Relaxed structures: P21/m ZrS3(001) on P2/c ScTaO4(110)

2 cells of ZrS3(001) on 1 of ScTaO4(110), with [100] along [001]; the film is strained by +2.4% and −0.9% in the plane and −0.5% along its normal. The learned potential PET-MAD placed the film on the substrate, for up to three pairs of terminations. DFT then relaxed up to 6 Å on each side of the interface, with the rest of the substrate held and the rest of the film rigid, and the same atoms of each slab alone.

The interface (40 O, 36 S, 10 Sc, 10 Ta and 12 Zr atoms), relaxed in r2SCAN+rVV10:
108
Lattice="5.1084 0 0 -0.1221 7.4342 0 0 0 57.6" pbc="T T F"
O 1.364 0.898 6.769
O 1.822 4.347 6.832
Sc 1.596 6.354 7.402
Ta 1.345 2.64 7.512
O 4.725 3.022 7.925
O 3.352 6.916 8.023
O 2.232 2.359 9.147
O 0.611 6.033 9.16
Ta 4.027 6.923 9.748
Sc 4.025 3.192 9.796
O 4.88 1.213 9.996
O 3.115 5.03 10.031
O 0.668 3.717 10.847
O 2.382 7.325 10.801
Sc 1.496 1.682 11.061
Ta 1.472 5.409 11.063
O 4.951 6.382 11.592
O 3.219 2.675 11.716
O 2.223 5.328 12.79
O 0.537 1.627 12.89
Ta 4.014 2.616 13.426
Sc 3.953 6.332 13.427
O 4.777 4.335 13.63
O 3.092 0.713 13.663
O 2.383 2.98 14.489
O 0.575 6.793 14.522
Ta 1.46 1.078 14.727
Sc 1.399 4.796 14.726
O 4.937 2.066 15.262
O 3.13 5.8 15.362
O 2.223 0.995 16.456
O 0.415 4.729 16.556
Sc 3.953 1.999 17.092
Ta 3.892 5.717 17.091
O 4.777 0.002 17.296
O 2.97 3.815 17.329
O 0.575 2.46 18.188
O 2.261 6.082 18.155
Sc 1.399 0.463 18.392
Ta 1.338 4.179 18.393
O 4.815 5.168 18.928
O 3.129 1.467 19.028
O 2.13 4.117 20.103
O 0.395 0.406 20.223
Ta 3.875 1.38 20.762
Sc 3.855 5.115 20.753
O 4.683 3.071 20.963
O 2.838 6.895 21.017
O 2.226 1.758 21.783
O 0.466 5.575 21.826
Sc 1.321 3.598 22.015
Ta 1.195 7.306 22.068
O 4.726 0.758 22.651
O 3.117 4.428 22.665
O 1.856 7.314 23.8
O 0.61 3.753 23.888
Ta 3.992 4.154 24.298
Sc 3.74 0.448 24.428
O 3.467 2.45 24.937
O 3.966 5.912 25.002
S 0.182 0.495 27.147
S 2.245 0.484 27.218
S 0.071 4.146 27.229
S 2.129 4.247 27.19
Zr 1.172 2.348 28.739
Zr 1.073 6.054 28.732
S 3.715 2.342 29.656
S 3.636 6.061 29.652
S 1.179 0.482 30.584
S 1.122 4.205 30.591
Zr 3.736 0.484 31.506
Zr 3.675 4.201 31.506
S 2.675 2.343 33.055
S 4.738 2.346 33.05
S 2.614 6.061 33.055
S 4.677 6.063 33.05
S 1.044 0.487 36.077
S 4.091 0.479 36.096
S 0.983 4.204 36.077
S 4.03 4.196 36.096
Zr -0.01 2.341 37.634
Zr -0.072 6.058 37.634
S 2.544 2.342 38.552
S 2.483 6.059 38.552
S 0.023 0.483 39.486
S -0.038 4.2 39.486
Zr 2.578 0.484 40.406
Zr 2.517 4.201 40.406
S 3.58 2.346 41.95
S 3.519 6.063 41.95
S 1.517 2.343 41.955
S 1.456 6.061 41.955
S 2.933 0.479 44.995
S 4.995 0.487 44.977
S 2.872 4.196 44.995
S 4.934 4.204 44.977
Zr 3.94 2.341 46.534
Zr 3.879 6.058 46.534
S 1.387 2.338 47.462
S 1.326 6.055 47.462
S 3.971 0.481 48.374
S 3.91 4.199 48.374
Zr 1.418 0.481 49.309
Zr 1.357 4.199 49.309
S 0.351 2.33 50.852
S 2.413 2.347 50.862
S 0.29 6.047 50.852
S 2.352 6.064 50.862

The strained slab of P21/m ZrS3(001) alone (36 S and 12 Zr atoms), relaxed in r2SCAN+rVV10:
48
Lattice="5.1084 0 0 -0.1221 7.4342 0 0 0 38.4" pbc="T T F"
S 0.126 0.475 7.369
S 2.195 0.51 7.363
S 0.065 4.192 7.368
S 2.135 4.227 7.363
Zr 1.132 2.351 8.913
Zr 1.071 6.068 8.913
S 3.686 2.351 9.835
S 3.625 6.068 9.835
S 1.163 0.493 10.766
S 1.102 4.21 10.766
Zr 3.717 0.492 11.687
Zr 3.656 4.209 11.687
S 2.656 2.352 13.236
S 4.719 2.354 13.231
S 2.595 6.069 13.236
S 4.658 6.072 13.231
S 1.025 0.496 16.258
S 4.072 0.487 16.276
S 0.964 4.213 16.258
S 4.011 4.204 16.276
Zr -0.029 2.35 17.815
Zr -0.091 6.067 17.815
S 2.525 2.35 18.733
S 2.464 6.068 18.733
S 0.004 0.491 19.666
S -0.057 4.208 19.666
Zr 2.559 0.492 20.586
Zr 2.498 4.209 20.586
S 1.498 2.352 22.135
S 3.561 2.354 22.13
S 1.437 6.069 22.135
S 3.5 6.072 22.13
S 2.914 0.487 25.176
S 4.976 0.496 25.158
S 2.853 4.204 25.176
S 4.915 4.213 25.158
Zr 3.921 2.35 26.714
Zr 3.86 6.067 26.714
S 1.369 2.346 27.643
S 1.307 6.064 27.643
S 3.952 0.49 28.555
S 3.891 4.207 28.555
Zr 1.399 0.49 29.49
Zr 1.338 4.207 29.49
S 0.332 2.338 31.033
S 2.394 2.356 31.043
S 0.271 6.055 31.033
S 2.333 6.073 31.043
